Relaxed structures: NaCoNi2O6

One point defect at a time was put into NaCoNi2O6: O vacancy (site 1 of 2); O vacancy (site 2 of 2). The perfect cell has 30 atoms. Its lattice was held, and the atoms relaxed.

A neutral O vacancy (site 1 of 2) in NaCoNi2O6 (C2/m), 30-atom cell, relaxed in HSE06:
29
Lattice="0.7972 -4.1444 5.6569 0.7972 4.1444 5.6569 -7.1866 4.1444 0.027" pbc="T T T"
O -1.533 0 1.888
O -4.001 1.402 1.89
O -6.393 2.776 1.903
Ni -0.782 -1.359 2.807
Co -3.18 0 2.835
Ni -0.782 1.359 2.807
Co -5.569 4.144 2.822
Ni -5.586 1.389 2.851
Ni -3.183 2.755 2.859
O -2.35 1.382 3.791
O 0.038 2.734 3.786
O -4.779 2.753 3.816
O -2.418 4.144 3.813
O -4.779 5.536 3.816
Na -1.851 0 5.69
Na -3.951 4.144 5.687
O -0.85 -1.345 7.515
O -0.85 1.345 7.515
O -3.203 2.742 7.547
O -3.179 0 7.579
O -5.595 1.368 7.56
O -5.551 4.144 7.553
Co 0 0 8.491
Ni -2.385 1.39 8.515
Ni -4.789 2.755 8.508
O 0.835 1.411 9.443
O -1.553 2.762 9.448
O -4.019 4.144 9.454
Na 1.56 0 11.287

A neutral O vacancy (site 1 of 2) in NaCoNi2O6 (C2/m), 30-atom cell, relaxed in PBEsol:
29
Lattice="0.811 -4.1829 5.6091 0.811 4.1829 5.6091 -7.2348 4.1829 0.0159" pbc="T T T"
O -1.553 0 1.884
O -4.008 1.389 1.862
O -6.43 2.823 1.869
Ni -0.769 -1.362 2.795
Co -3.2 0 2.813
Ni -5.619 1.403 2.815
Ni -0.769 1.362 2.795
Ni -3.199 2.78 2.828
Co -5.637 4.183 2.782
O -2.37 1.377 3.768
O -4.83 2.805 3.776
O 0.018 2.781 3.755
O -2.404 4.183 3.777
O -4.83 5.561 3.776
Na -1.811 0 5.639
Na -3.99 4.183 5.622
O -0.814 -1.342 7.45
O -0.814 1.342 7.45
O -3.202 0 7.495
O -5.619 1.36 7.478
O -3.197 2.794 7.471
O -5.602 4.183 7.471
Co 0.01 0 8.408
Ni -2.388 1.403 8.437
Ni -4.808 2.78 8.424
O 0.829 1.402 9.364
O -1.559 2.805 9.377
O -4.002 4.183 9.373
Na 1.59 0 11.189

A neutral O vacancy (site 1 of 2) in NaCoNi2O6 (C2/m), 30-atom cell, relaxed in r2SCAN:
29
Lattice="0.8034 -4.168 5.5888 0.8034 4.168 5.5888 -7.2196 4.168 0.0234" pbc="T T T"
O -4.011 1.396 1.849
O -1.547 0 1.858
O -6.421 2.803 1.859
Ni -0.777 -1.363 2.78
Co -3.195 0 2.804
Ni -5.611 1.397 2.812
Ni -0.777 1.363 2.78
Ni -3.197 2.77 2.822
Co -5.616 4.168 2.784
O -2.365 1.381 3.766
O -4.813 2.781 3.783
O 0.025 2.762 3.755
O -2.414 4.168 3.781
O -4.813 5.555 3.783
Na -1.811 0 5.621
Na -3.978 4.168 5.611
O -0.834 -1.344 7.411
O -0.834 1.344 7.411
O -5.618 1.365 7.448
O -3.207 2.772 7.437
O -5.589 4.168 7.44
O -3.203 0 7.466
Co 0 0 8.382
Ni -2.393 1.398 8.411
Ni -4.807 2.771 8.401
O 0.828 1.406 9.344
O -1.561 2.787 9.355
O -4.017 4.168 9.356
Na 1.58 0 11.153

A neutral O vacancy (site 1 of 2) in NaCoNi2O6 (C2/m), 30-atom cell, relaxed in r2SCAN+rVV10:
29
Lattice="0.7998 -4.1579 5.4985 0.7998 4.1579 5.4985 -7.201 4.1579 0.025" pbc="T T T"
O -1.547 0 1.812
O -4.002 1.394 1.803
O -6.406 2.794 1.814
Ni -0.776 -1.359 2.736
Ni -0.776 1.359 2.736
Co -5.607 4.158 2.743
Co -3.189 0 2.76
Ni -5.598 1.394 2.769
Ni -3.191 2.764 2.778
O -2.361 1.379 3.723
O -4.804 2.773 3.742
O 0.023 2.753 3.713
O -2.408 4.158 3.738
O -4.804 5.543 3.742
Na -1.778 0 5.526
Na -3.972 4.158 5.522
O -0.833 -1.344 7.276
O -3.2 0 7.331
O -0.833 1.344 7.276
O -5.607 1.364 7.312
O -3.203 2.764 7.302
O -5.581 4.158 7.305
Co -0.002 0 8.249
Ni -2.391 1.394 8.277
Ni -4.798 2.764 8.267
O 0.823 1.405 9.212
O -1.561 2.779 9.221
O -4.009 4.158 9.223
Na 1.578 0 10.974

A neutral O vacancy (site 2 of 2) in NaCoNi2O6 (C2/m), 30-atom cell, relaxed in HSE06:
29
Lattice="0.7972 -4.1444 5.6569 0.7972 4.1444 5.6569 -7.1866 4.1444 0.027" pbc="T T T"
O -1.57 -0.002 1.885
O -4.022 1.41 1.907
O -6.398 2.761 1.896
Ni -5.58 1.4 2.822
Ni -0.807 1.379 2.844
Ni -3.227 2.745 2.825
Co -5.598 4.141 2.819
O -0.025 -0.023 3.79
O -2.389 1.393 3.8
O 0.019 2.741 3.798
O -2.456 4.139 3.8
O -4.768 5.51 3.81
Na 0.749 4.124 5.643
Na -1.581 -0.003 5.667
Na -3.842 4.364 5.717
O -0.77 -1.405 7.522
O -0.824 1.383 7.536
O -3.227 2.75 7.544
O -5.587 4.08 7.528
O -3.194 -0.017 7.551
O -5.606 1.366 7.572
Co -0.002 -0.012 8.494
Ni -2.403 1.373 8.495
Ni -0.002 2.748 8.489
Ni -4.796 2.756 8.514
Co -2.404 4.141 8.505
O 0.826 1.406 9.441
O -1.581 2.738 9.448
O -4.037 4.154 9.457

A neutral O vacancy (site 2 of 2) in NaCoNi2O6 (C2/m), 30-atom cell, relaxed in PBEsol:
29
Lattice="0.811 -4.1829 5.6091 0.811 4.1829 5.6091 -7.2348 4.1829 0.0159" pbc="T T T"
O -1.603 0 1.862
O -4.035 1.416 1.891
O -6.412 2.799 1.863
Co -3.217 -0.002 2.822
Ni -5.61 1.431 2.797
Ni -0.807 1.396 2.82
Ni -3.259 2.777 2.807
Co -5.614 4.151 2.782
O 0.012 -0.026 3.759
O -2.42 1.394 3.775
O 0.008 2.791 3.771
O -2.439 4.17 3.763
O -4.812 5.534 3.771
Na -1.572 0.001 5.609
Na 0.774 4.177 5.599
Na -3.903 4.361 5.654
O -0.758 -1.387 7.457
O -3.224 -0.03 7.476
O -5.622 1.37 7.487
O -0.803 1.376 7.459
O -3.219 2.8 7.467
O -5.639 4.132 7.457
Co 0.012 -0.013 8.412
Ni -2.407 1.388 8.414
Ni -4.816 2.782 8.434
Ni 0.011 2.774 8.411
O 0.835 1.39 9.36
O -1.598 2.792 9.37
O -4.029 4.2 9.377

A neutral O vacancy (site 2 of 2) in NaCoNi2O6 (C2/m), 30-atom cell, relaxed in r2SCAN:
29
Lattice="0.8034 -4.168 5.5888 0.8034 4.168 5.5888 -7.2196 4.168 0.0234" pbc="T T T"
O -1.592 0 1.845
O -4.035 1.418 1.874
O -6.413 2.784 1.852
Co -3.214 -0.001 2.816
Ni -5.603 1.42 2.792
Ni -0.808 1.39 2.811
Ni -3.247 2.767 2.797
Co -5.611 4.147 2.78
O -0.006 -0.024 3.76
O -2.409 1.396 3.775
O 0.013 2.77 3.769
O -2.447 4.161 3.766
O -4.796 5.529 3.776
Na -1.585 -0.007 5.595
Na 0.764 4.156 5.579
Na -3.895 4.346 5.645
O -0.767 -1.394 7.418
O -3.215 -0.023 7.441
O -0.816 1.381 7.423
O -3.228 2.779 7.433
O -5.623 4.113 7.422
O -5.621 1.368 7.457
Co 0.004 -0.013 8.384
Ni -2.41 1.384 8.389
Ni -4.814 2.772 8.41
Ni 0.002 2.765 8.384
O 0.828 1.398 9.341
O -1.594 2.768 9.351
O -4.037 4.183 9.362

A neutral O vacancy (site 2 of 2) in NaCoNi2O6 (C2/m), 30-atom cell, relaxed in r2SCAN+rVV10:
29
Lattice="0.7998 -4.1579 5.4985 0.7998 4.1579 5.4985 -7.201 4.1579 0.025" pbc="T T T"
O -1.589 0.002 1.8
O -4.025 1.416 1.828
O -6.397 2.776 1.806
Co -5.595 4.136 2.737
Co -3.206 0 2.771
Ni -5.588 1.419 2.751
Ni -0.806 1.387 2.767
Ni -3.24 2.761 2.755
O -0.003 -0.024 3.716
O -2.404 1.395 3.733
O 0.012 2.763 3.726
O -2.438 4.151 3.723
O -4.784 5.517 3.733
Na -1.588 -0.011 5.507
Na 0.764 4.15 5.491
Na -3.905 4.302 5.552
O -0.768 -1.392 7.283
O -3.208 -0.022 7.304
O -5.608 1.368 7.322
O -0.815 1.381 7.287
O -3.223 2.773 7.297
O -5.611 4.106 7.289
Ni 0 2.76 8.249
Co 0.002 -0.011 8.25
Ni -2.405 1.382 8.254
Ni -4.803 2.766 8.277
O 0.824 1.398 9.208
O -1.592 2.762 9.217
O -4.027 4.174 9.23
